Relaxed crystal structures

Rb2PtI2Cl4 (I4/mmm), relaxed in r2SCAN+rVV10:
{"group": "I4/mmm", "cell": {"a": 7.639, "c": 9.46}, "sites": [["Rb", "4d", 0, 0.5, 0.25], ["Pt", "2a", 0, 0, 0], ["I", "4e", 0, 0, 0.2832], ["Cl", "8h", 0.2163, 0.2163, 0]]}

Cs2SnI2Br4 (I4/mmm), relaxed in r2SCAN+rVV10:
{"group": "I4/mmm", "cell": {"a": 7.927, "c": 10.844}, "sites": [["Cs", "4d", 0, 0.5, 0.25], ["Sn", "2a", 0, 0, 0], ["I", "4e", 0, 0, 0.2616], ["Br", "8h", 0.2356, 0.2356, 0]]}

Cs2SnI2Cl4 (I4/mmm), relaxed in r2SCAN+rVV10:
{"group": "I4/mmm", "cell": {"a": 7.912, "c": 10}, "sites": [["Cs", "4d", 0, 0.5, 0.25], ["Sn", "2a", 0, 0, 0], ["I", "4e", 0, 0, 0.2817], ["Cl", "8h", 0.2212, 0.2212, 0]]}

Cs2GeI2Cl4 (I4/mmm), relaxed in r2SCAN+rVV10:
{"group": "I4/mmm", "cell": {"a": 7.885, "c": 9.509}, "sites": [["Cs", "4d", 0, 0.5, 0.25], ["Ge", "2a", 0, 0, 0], ["I", "4e", 0, 0, 0.2852], ["Cl", "8h", 0.2095, 0.2095, 0]]}

Cs2PbBr2Cl4 (I4/mmm), relaxed in r2SCAN+rVV10:
{"group": "I4/mmm", "cell": {"a": 7.555, "c": 10.261}, "sites": [["Cs", "4d", 0, 0.5, 0.25], ["Pb", "2a", 0, 0, 0], ["Br", "4e", 0, 0, 0.2604], ["Cl", "8h", 0.24, 0.24, 0]]}

Rb2PbBr2Cl4 (I4/mmm), relaxed in r2SCAN+rVV10:
{"group": "I4/mmm", "cell": {"a": 7.327, "c": 10.278}, "sites": [["Rb", "4d", 0, 0.5, 0.25], ["Pb", "2a", 0, 0, 0], ["Br", "4e", 0, 0, 0.2593], ["Cl", "8h", 0.2462, 0.2462, 0]]}

Cs2TiI2Br4 (I4/mmm), relaxed in r2SCAN+rVV10:
{"group": "I4/mmm", "cell": {"a": 7.801, "c": 10.711}, "sites": [["Cs", "4d", 0, 0.5, 0.25], ["Ti", "2a", 0, 0, 0], ["I", "4e", 0, 0, 0.2591], ["Br", "8h", 0.2276, 0.2276, 0]]}

Cs2TiI4Br2 (I4/mmm), relaxed in r2SCAN+rVV10:
{"group": "I4/mmm", "cell": {"a": 7.997, "c": 10.952}, "sites": [["Cs", "4d", 0, 0.5, 0.25], ["Ti", "2a", 0, 0, 0], ["Br", "4e", 0, 0, 0.2276], ["I", "8h", 0.2454, 0.2454, 0]]}

Rb2TiI2Br4 (I4/mmm), relaxed in r2SCAN+rVV10:
{"group": "I4/mmm", "cell": {"a": 7.516, "c": 10.946}, "sites": [["Rb", "4d", 0, 0.5, 0.25], ["Ti", "2a", 0, 0, 0], ["I", "4e", 0, 0, 0.2541], ["Br", "8h", 0.2351, 0.2351, 0]]}

Rb2GeI2Cl4 (I4/mmm), relaxed in r2SCAN+rVV10:
{"group": "I4/mmm", "cell": {"a": 7.543, "c": 9.889}, "sites": [["Rb", "4d", 0, 0.5, 0.25], ["Ge", "2a", 0, 0, 0], ["I", "4e", 0, 0, 0.2731], ["Cl", "8h", 0.2184, 0.2184, 0]]}

Cs2PdBr4Cl2 (I4/mmm), relaxed in r2SCAN:
{"group": "I4/mmm", "cell": {"a": 7.431, "c": 10.881}, "sites": [["Cs", "4d", 0, 0.5, 0.25], ["Pd", "2a", 0, 0, 0], ["Cl", "4e", 0, 0, 0.2153], ["Br", "8h", 0.2374, 0.2374, 0]]}

Cs2PbBr4Cl2 (I4/mmm), relaxed in r2SCAN+rVV10:
{"group": "I4/mmm", "cell": {"a": 7.539, "c": 10.793}, "sites": [["Cs", "4d", 0, 0.5, 0.25], ["Pb", "2a", 0, 0, 0], ["Cl", "4e", 0, 0, 0.2389], ["Br", "8h", 0.2529, 0.2529, 0]]}

Cs2TiI4Cl2 (I4/mmm), relaxed in r2SCAN+rVV10:
{"group": "I4/mmm", "cell": {"a": 7.999, "c": 10.723}, "sites": [["Cs", "4d", 0, 0.5, 0.25], ["Ti", "2a", 0, 0, 0], ["Cl", "4e", 0, 0, 0.2157], ["I", "8h", 0.2462, 0.2462, 0]]}

Cs2SnI2Br4 (Imm2), relaxed in r2SCAN+rVV10:
{"group": "Imm2", "cell": {"a": 7.912, "b": 11.098, "c": 7.81}, "sites": [["Cs", "4d", 0, 0.2517, 0.5], ["Sn", "2a", 0, 0, -0.0018], ["I", "4c", 0.2535, 0, 0.2572], ["Br", "4c", 0.2359, 0, 0.7609], ["Br", "4d", 0, 0.2379, 0.9984]]}

Cs2SnI2Br4 (P42/mnm), relaxed in r2SCAN+rVV10:
{"group": "P4_2/mnm", "cell": {"a": 7.807, "c": 11.173}, "sites": [["Cs", "4d", 0, 0.5, 0.25], ["Sn", "2a", 0, 0, 0], ["I", "4f", 0.2575, 0.2575, 0], ["Br", "4g", 0.2387, 0.7613, 0], ["Br", "4e", 0, 0, 0.2365]]}
